Relaxed point defects in ZrHfMnFeSi2 (Pmc21)

Each is one defect in a periodic cell, named by the atoms that it adds and removes. Nearby atoms may have rearranged, and its site needn't be the most stable one. Unless it was free, the lattice is the bulk crystal's, which may come from another functional.

One Hf vacancy (Fe8Hf7Mn8Si16Zr8, net moment 38.6 μB), relaxed in r2SCAN:
47
Lattice="-7.3027 0 -6.5907 -7.3027 0 6.5907 0 7.7069 6.5907" pbc="T T T"
Si -7.3 0.946 -4.937
Mn -7.311 1.437 -2.516
Si -9.129 2.914 -1.824
Si -5.485 2.858 -1.813
Hf -1.843 0.53 -0.276
Hf -12.774 0.57 -0.302
Hf -9.152 0.577 -0.299
Mn -5.456 0.569 -0.301
Zr -10.959 3.268 0.152
Zr -7.312 3.269 0.156
Zr -3.664 3.259 0.154
Mn -7.303 6.248 0.789
Si -9.188 4.856 1.439
Si -5.485 4.798 1.481
Si -7.269 0.929 1.614
Si -10.957 0.946 1.667
Si -3.678 0.981 1.661
Fe -12.782 2.367 2.343
Fe -9.111 2.368 2.323
Fe -5.5 2.384 2.328
Fe -1.824 2.385 2.336
Hf -9.132 7.146 3.002
Hf -5.484 7.123 3.006
Zr -7.344 4.425 3.427
Zr -10.953 4.39 3.464
Zr -3.66 4.442 3.466
Mn -10.966 1.412 4.098
Mn -7.298 1.425 4.06
Mn -3.658 1.451 4.085
Si -9.124 2.864 4.781
Si -5.492 2.909 4.764
Si -10.96 6.722 4.948
Si -3.69 6.731 5.02
Si -7.295 6.776 4.995
Fe -12.782 5.298 5.631
Fe -9.118 5.309 5.622
Fe -1.808 5.339 5.625
Fe -5.52 5.329 5.652
Zr -7.303 3.264 6.745
Mn -10.96 6.244 7.378
Mn -7.304 6.25 7.385
Si -5.435 4.809 8.045
Si -9.132 4.796 8.062
Hf -9.131 7.125 9.601
Hf -5.478 7.121 9.568
Zr -7.273 4.407 10.013
Si -7.279 6.737 11.552

One Zr vacancy (Fe8Hf8Mn8Si16Zr7, net moment 38.6 μB), relaxed in r2SCAN:
47
Lattice="-7.3027 0 -6.5907 -7.3027 0 6.5907 0 7.7069 6.5907" pbc="T T T"
Si -7.303 0.977 -4.932
Mn -7.303 1.44 -2.527
Si -9.133 2.881 -1.841
Si -5.472 2.881 -1.841
Hf -12.794 0.589 -0.286
Hf -9.125 0.558 -0.311
Hf -5.48 0.558 -0.311
Hf -1.811 0.589 -0.286
Zr -10.927 3.269 0.135
Zr -7.303 3.27 0.135
Zr -3.679 3.269 0.135
Mn -7.303 6.264 0.771
Si -9.124 4.816 1.458
Si -5.482 4.816 1.458
Si -7.303 0.954 1.643
Si -10.945 0.967 1.653
Si -3.661 0.967 1.653
Fe -12.799 2.388 2.304
Fe -9.117 2.387 2.337
Fe -5.488 2.387 2.337
Fe -1.807 2.388 2.304
Hf -9.137 7.144 3.006
Hf -5.469 7.144 3.006
Zr -10.945 4.414 3.429
Zr -7.303 4.445 3.429
Zr -3.66 4.414 3.429
Mn -10.871 1.459 4.097
Mn -7.303 1.463 4.072
Mn -3.735 1.459 4.097
Si -9.046 2.946 4.849
Si -5.56 2.946 4.849
Si -10.982 6.747 4.954
Si -7.303 6.733 4.958
Si -3.623 6.747 4.954
Fe -12.801 5.313 5.607
Fe -9.147 5.312 5.626
Fe -5.459 5.312 5.626
Fe -1.805 5.313 5.607
Mn -7.303 6.238 7.375
Mn -10.95 6.257 7.377
Mn -3.655 6.257 7.377
Si -9.098 4.756 8.009
Si -5.507 4.756 8.009
Hf -9.126 7.11 9.564
Hf -5.48 7.11 9.564
Zr -7.303 4.429 10.023
Si -7.303 6.762 11.529

One Mn vacancy (Fe8Hf8Mn7Si16Zr8, net moment 34.9 μB), relaxed in r2SCAN:
47
Lattice="-7.3027 0 -6.5907 -7.3027 0 6.5907 0 7.7069 6.5907" pbc="T T T"
Si -7.303 0.955 -4.926
Mn -7.303 1.427 -2.501
Si -9.13 2.879 -1.807
Si -5.476 2.879 -1.807
Hf -9.11 0.536 -0.271
Hf -5.495 0.536 -0.271
Hf -12.788 0.581 -0.3
Hf -1.817 0.581 -0.3
Zr -10.961 3.279 0.157
Zr -7.303 3.286 0.158
Zr -3.645 3.279 0.157
Mn -7.303 6.253 0.783
Si -9.136 4.809 1.478
Si -5.47 4.809 1.478
Si -10.963 0.955 1.658
Si -7.303 1.011 1.689
Si -3.642 0.955 1.658
Fe -12.786 2.384 2.333
Fe -9.152 2.398 2.336
Fe -5.453 2.398 2.336
Fe -1.82 2.384 2.333
Hf -9.13 7.125 3.005
Hf -5.476 7.125 3.005
Zr -10.997 4.419 3.416
Zr -3.609 4.419 3.416
Zr -7.303 4.433 3.451
Mn -10.957 1.441 4.081
Mn -3.649 1.441 4.081
Mn -7.303 1.46 4.096
Si -9.141 2.919 4.761
Si -5.464 2.919 4.761
Si -10.976 6.749 4.96
Si -7.303 6.707 4.99
Si -3.629 6.749 4.96
Fe -12.78 5.312 5.63
Fe -9.174 5.332 5.629
Fe -5.432 5.332 5.629
Fe -1.826 5.312 5.63
Zr -7.303 3.279 6.738
Mn -10.952 6.256 7.375
Mn -3.653 6.256 7.375
Si -9.067 4.862 8.029
Si -5.538 4.862 8.029
Hf -9.134 7.151 9.589
Hf -5.472 7.151 9.589
Zr -7.303 4.406 10.053
Si -7.303 6.739 11.536

One Fe vacancy (Fe7Hf8Mn8Si16Zr8, net moment 35.4 μB), relaxed in r2SCAN:
47
Lattice="-7.3027 0 -6.5907 -7.3027 0 6.5907 0 7.7069 6.5907" pbc="T T T"
Si -7.315 0.961 -4.933
Mn -7.323 1.426 -2.519
Si -5.477 2.83 -1.857
Si -9.128 2.906 -1.825
Hf -12.78 0.571 -0.303
Hf -9.126 0.574 -0.312
Hf -5.477 0.553 -0.299
Hf -1.828 0.574 -0.312
Zr -10.961 3.268 0.141
Zr -7.289 3.293 0.128
Zr -3.665 3.293 0.128
Mn -7.342 6.261 0.803
Si -9.142 4.791 1.464
Si -5.477 4.818 1.468
Si -7.309 0.968 1.647
Si -3.645 0.968 1.647
Si -10.942 0.961 1.658
Fe -12.78 2.375 2.313
Fe -9.126 2.397 2.325
Fe -5.477 2.376 2.321
Fe -1.828 2.397 2.325
Hf -9.147 7.131 3.014
Hf -5.477 7.135 2.988
Zr -10.944 4.408 3.43
Zr -7.306 4.433 3.443
Zr -3.648 4.433 3.443
Mn -10.934 1.426 4.072
Mn -7.312 1.453 4.071
Mn -3.642 1.453 4.071
Si -9.129 2.906 4.766
Si -5.477 2.9 4.754
Si -10.982 6.718 4.971
Si -7.305 6.734 4.951
Si -3.649 6.734 4.951
Fe -9.124 5.317 5.622
Fe -5.477 5.32 5.625
Fe -1.83 5.317 5.622
Zr -7.296 3.268 6.732
Mn -10.914 6.261 7.394
Mn -7.311 6.259 7.37
Mn -3.643 6.259 7.37
Si -9.115 4.791 8.055
Si -5.477 4.812 8.066
Hf -9.11 7.131 9.604
Hf -5.477 7.148 9.579
Zr -7.312 4.408 10.02
Si -7.275 6.718 11.562

One Si vacancy (Fe8Hf8Mn8Si15Zr8, net moment 37.9 μB), relaxed in r2SCAN:
47
Lattice="-7.3027 0 -6.5907 -7.3027 0 6.5907 0 7.7069 6.5907" pbc="T T T"
Si -7.313 0.947 -4.935
Mn -7.316 1.46 -2.513
Si -9.145 2.917 -1.815
Si -5.477 2.914 -1.83
Hf -12.78 0.581 -0.29
Hf -9.12 0.574 -0.294
Hf -5.477 0.59 -0.304
Hf -1.834 0.574 -0.294
Zr -11.017 3.285 0.149
Zr -7.318 3.285 0.143
Zr -3.636 3.285 0.143
Mn -7.33 6.254 0.772
Si -5.477 4.818 1.442
Si -9.183 4.821 1.452
Si -10.944 0.947 1.656
Si -7.304 0.986 1.666
Si -3.65 0.986 1.666
Fe -12.78 2.347 2.345
Fe -9.149 2.398 2.332
Fe -5.477 2.405 2.312
Fe -1.805 2.398 2.332
Hf -9.143 7.133 2.995
Hf -5.477 7.13 2.979
Zr -10.961 4.428 3.446
Zr -7.31 4.437 3.41
Zr -3.644 4.437 3.41
Mn -10.941 1.46 4.078
Mn -7.309 1.452 4.08
Mn -3.646 1.452 4.08
Si -5.477 2.891 4.727
Si -9.112 2.917 4.776
Si -7.298 6.753 4.947
Si -3.656 6.753 4.947
Si -10.948 6.752 4.965
Fe -5.477 5.283 5.536
Fe -12.78 5.325 5.594
Fe -9.114 5.32 5.603
Fe -1.84 5.32 5.603
Zr -7.24 3.285 6.74
Mn -7.09 6.203 7.412
Mn -3.864 6.203 7.412
Mn -10.927 6.254 7.363
Si -9.074 4.821 8.042
Hf -9.114 7.133 9.585
Hf -5.477 7.198 9.634
Zr -7.295 4.428 10.037
Si -7.309 6.752 11.556
